Relaxed structures from a DFT study of these cases:
- Si2H6 adsorbed on amorphous Si2N2O with 1.7 NH2, 3.4 OH and 3.4 NH per nm²
- the reaction O-H* + Si2H6 → O-SiH2(SiH3)* + H2 on amorphous Si2N2O with 1.7 NH2, 3.4 OH and 3.4 NH per nm²
- the reaction N-H* + Si2H6 → N-SiH2(SiH3)* + H2 on amorphous Si2N2O with 1.7 NH2, 3.4 OH and 3.4 NH per nm²
- the reaction O-H* + Si2H6 → O-SiH3* + SiH4 on amorphous Si2N2O with 1.7 NH2, 3.4 OH and 3.4 NH per nm²
- the reaction N-H* + Si2H6 → N-SiH3* + SiH4 on amorphous Si2N2O with 1.7 NH2, 3.4 OH and 3.4 NH per nm²

They can include metastable forms and reference structures, such as a clean host or a free molecule. Learned potentials proposed many of the starting structures, and made any amorphous part.

A slab (H26N38O18Si36), relaxed in r2SCAN+rVV10 with the first 43 atoms held:
118
Lattice="10.922 0 0 0.0679 10.7905 0 0 0 30" pbc="T T F"
H 0.708 9.594 6
H 10.115 7.177 6.79
N 0.896 10.101 6.853
H 7.608 5.787 6.981
H 4.85 7.588 7.139
H 3.106 3.447 7.18
H 0.412 4.178 7.15
H 6.426 8.573 7.28
H 3.903 5.499 7.486
H 7.761 3.693 7.649
O 9.733 1.228 7.785
H 4.053 0.94 7.923
N 7.094 8.241 7.956
Si 10.594 10.637 7.956
N 2.712 3.195 8.079
Si 4.576 6.609 8.206
Si 7.427 6.565 8.23
Si 10.137 7.73 8.165
N 9.49 9.339 8.226
N 7.232 0.273 8.261
Si 1.631 9.395 8.302
H 3.095 9.39 8.338
N 7.762 3.068 8.436
Si 1.142 3.917 8.402
H 6.286 0.528 8.525
Si 8.35 1.5 8.583
N 0.922 7.84 8.628
Si 3.59 1.934 8.909
Si 7.85 9.495 8.861
N 6.018 6.035 9.082
N 8.939 6.819 9.06
N 0.775 10.541 9.269
N 3.588 7.161 9.469
O 0.424 2.97 9.571
N 1.164 5.246 9.554
Si 1.85 6.815 9.665
O 4.874 2.335 9.835
O 2.588 1.441 10.069
Si 8.107 3.356 10.133
N 8.503 1.684 10.304
N 9.365 4.446 10.44
Si 9.002 6.091 10.548
Si 0.161 4.258 10.594
Si 1.456 0.441 10.61
N 7.651 9.659 10.611
Si 6.164 5.467 10.729
N 6.688 3.83 10.953
Si 3.832 7.173 11.187
Si 7.766 0.539 11.256
Si 5.568 2.568 11.288
O 10.337 6.61 11.29
N 2.101 7.256 11.347
O 2.449 10.035 11.271
N 7.523 6.312 11.388
O 4.796 5.89 11.498
N 0.429 1.038 11.891
N 6.269 1.113 11.974
O 4.389 8.369 12.141
Si 1.805 8.781 12.068
N 0.136 9.111 12.081
O 4.589 3.369 12.282
N 0.415 4.019 12.324
Si 7.958 9.209 12.318
N 8.795 10.728 12.536
Si 10.425 7.641 12.553
Si 10.461 10.614 12.689
Si 0.831 2.419 12.868
Si 8.006 6.418 13.031
N 8.827 7.919 12.973
N 2.452 2.233 13.316
N 6.632 9.33 13.416
Si 5.928 0.178 13.455
Si 3.679 3.378 13.589
Si 10.735 5.075 13.713
N 0.361 6.743 13.707
N 2.309 8.676 13.72
Si 3.984 8.976 13.655
N 4.313 10.68 13.739
N 8.977 5.16 13.756
O 3.178 4.823 14.099
O 10.916 2.143 14.272
N 6.873 6.463 14.288
O 10.701 10.47 14.323
Si 3.253 1.128 14.391
O 6.593 0.991 14.72
Si 6.434 8.096 14.699
O 6.745 3.719 14.762
Si 1.376 7.668 14.778
N 4.367 2.422 14.863
Si 7.677 5.041 14.967
N 4.766 8.21 14.954
N 0.606 4.567 15.147
Si 0.344 0.868 15.226
Si 6.021 2.381 15.354
H 4.239 7.451 15.384
N 2.034 0.638 15.489
H 0.309 3.693 15.548
Si 2.242 5.001 15.457
H 10.788 9.091 15.531
N 2.351 6.669 15.783
O 0.521 8.487 15.909
O 7.32 8.491 16.006
H 2.295 10.612 16.059
H 3.377 3.378 16.402
O 10.481 0.963 16.64
N 8.083 5.123 16.601
O 2.808 4.111 16.695
H 2.203 6.903 16.758
H 8.746 5.805 16.934
N 6.32 2.347 17.03
H 8.117 4.261 17.126
H 0.087 1.133 17.421
Si 7.243 9.324 17.404
H 6.251 1.464 17.514
H 5.957 10.071 17.508
H 8.367 10.28 17.488
H 5.969 3.099 17.605
H 7.311 8.371 18.539
